Relaxed structures from a DFT study of interstitial O in HfO2 (P21/c)

They can include metastable forms, forms that only their symmetry keeps from distorting, and reference structures, such as a clean host or a free molecule. Many lattices were held, and may come from another functional. Learned potentials proposed many of the starting structures, and made any amorphous part.

A supercell with the defect (48 Hf and 97 O atoms, charge +2), relaxed in r2SCAN:
145
Lattice="-4.2489 10.3633 -5.2169 4.2489 10.3633 5.2169 11.0918 -5.1816 -5.2374" pbc="T T T"
Hf 7.732 5.379 -8.931
O 6.159 6.497 -7.95
O 6.651 3.853 -7.733
O 6.655 9.019 -7.73
O 8.484 0.898 -7.067
O 8.48 6.035 -7.051
O 3.363 6.026 -7.016
O 8.463 11.215 -7.034
Hf 5.089 4.956 -6.744
Hf 5.091 10.148 -6.74
Hf 7.305 2.395 -6.33
Hf 2.219 7.52 -6.305
Hf 7.295 7.538 -6.324
O 9.017 8.612 -6.052
O -1.359 8.797 -6.096
O 9.027 -1.721 -6.032
O 3.903 3.44 -6.018
O 9.03 3.472 -6.033
O 3.909 8.635 -6.034
O -1.697 10.162 -5.658
O 10.858 6.436 -5.354
O 0.68 11.641 -5.36
O 10.797 11.579 -5.35
O 10.845 -3.942 -5.345
O 10.846 1.247 -5.339
O 5.745 1.267 -5.35
O 5.724 6.435 -5.339
O 0.589 6.46 -5.33
O 5.719 11.621 -5.331
O 6.226 3.926 -5.125
O 1.041 9.094 -5.148
O 6.225 9.104 -5.119
O 8.073 1.725 -4.446
O 2.917 6.91 -4.405
O 8.05 6.892 -4.432
O -2.216 12.144 -4.381
O 2.945 12.104 -4.404
O 8.028 12.084 -4.422
Hf 4.656 2.812 -4.15
Hf 9.753 -2.396 -4.128
Hf 9.783 2.82 -4.146
Hf -0.437 7.93 -4.064
Hf 4.662 7.984 -4.14
Hf 9.764 7.985 -4.148
Hf -0.451 13.168 -4.142
Hf 4.666 13.177 -4.12
Hf 9.734 13.169 -4.131
Hf 6.934 0.223 -3.759
Hf 11.969 0.222 -3.697
Hf 1.768 5.386 -3.69
Hf 6.878 5.393 -3.71
Hf 11.991 5.405 -3.723
Hf 1.766 10.59 -3.704
Hf 6.866 10.574 -3.702
Hf 11.98 10.573 -3.723
Hf 6.864 15.757 -3.705
O 8.618 -0.859 -3.439
O 3.487 4.328 -3.436
O 8.591 4.301 -3.419
O -1.658 9.422 -3.397
O 3.468 9.494 -3.437
O 8.59 9.494 -3.431
O 3.467 14.689 -3.408
O 8.577 14.67 -3.417
O 5.334 1.325 -2.751
O 10.403 1.34 -2.725
O 0.183 6.521 -2.706
O 5.298 6.502 -2.727
O 10.425 6.521 -2.739
O 0.179 11.69 -2.748
O 5.3 11.698 -2.717
O 10.416 11.702 -2.744
O 5.301 16.884 -2.726
O 5.881 -1.359 -2.531
O 5.792 3.835 -2.516
O 0.656 3.878 -2.487
O 10.92 3.856 -2.516
O 0.686 9.022 -2.509
O 5.781 9.021 -2.513
O 10.915 9.037 -2.522
O 0.679 14.21 -2.508
O 5.781 14.209 -2.487
O 7.603 0.858 -1.814
O 2.486 6.02 -1.782
O 7.624 6.052 -1.821
O 12.746 6.067 -1.828
O 2.495 11.235 -1.819
O 7.606 11.23 -1.79
O 2.518 16.515 -1.827
Hf 4.503 -0.169 -1.604
O 2.503 0.703 -1.644
Hf -0.927 4.981 -1.517
Hf 4.227 4.964 -1.535
Hf 9.353 4.976 -1.542
Hf -0.886 10.148 -1.52
Hf 4.212 10.148 -1.55
Hf 9.338 10.156 -1.542
Hf -0.928 15.284 -1.536
Hf 4.208 15.341 -1.529
Hf 6.492 2.417 -1.089
Hf 11.538 2.372 -1.099
Hf 6.446 7.545 -1.112
Hf 1.326 7.554 -1.076
Hf 11.552 7.564 -1.109
Hf 1.326 12.745 -1.09
Hf 6.428 12.736 -1.08
Hf 1.157 17.842 -1.109
Hf 1.246 2.484 -1.03
O 3.064 3.378 -0.875
O 8.18 3.481 -0.798
O 13.267 3.451 -0.837
O 3.049 8.631 -0.82
O 8.155 8.652 -0.815
O 3.039 13.845 -0.8
O 4.866 6.444 -0.118
O 9.984 6.447 -0.129
O 4.869 11.603 -0.113
O 0.241 3.917 0.113
O 5.352 3.942 0.094
O 10.482 3.931 0.105
O 0.259 9.108 0.107
O 5.361 9.1 0.089
O 10.481 9.114 0.082
O 0.242 14.278 0.104
O 5.358 14.292 0.118
O 0.21 19.426 0.113
O 2.077 17.267 0.736
O 2.051 6.917 0.821
O 7.186 6.908 0.783
O 12.287 6.904 0.801
O 2.089 12.085 0.8
O 7.165 12.069 0.899
Hf 3.767 7.977 1.065
Hf 8.911 7.979 1.05
Hf 3.794 13.173 1.089
Hf 6.006 5.409 1.507
Hf 5.981 10.502 1.458
O 2.615 4.32 1.766
O 2.636 9.518 1.787
O 7.769 9.51 1.838
O 2.609 14.679 1.802
O 4.397 6.494 2.491
O 4.552 11.707 2.518
O 4.926 9.012 2.707
Hf 3.339 10.142 3.695
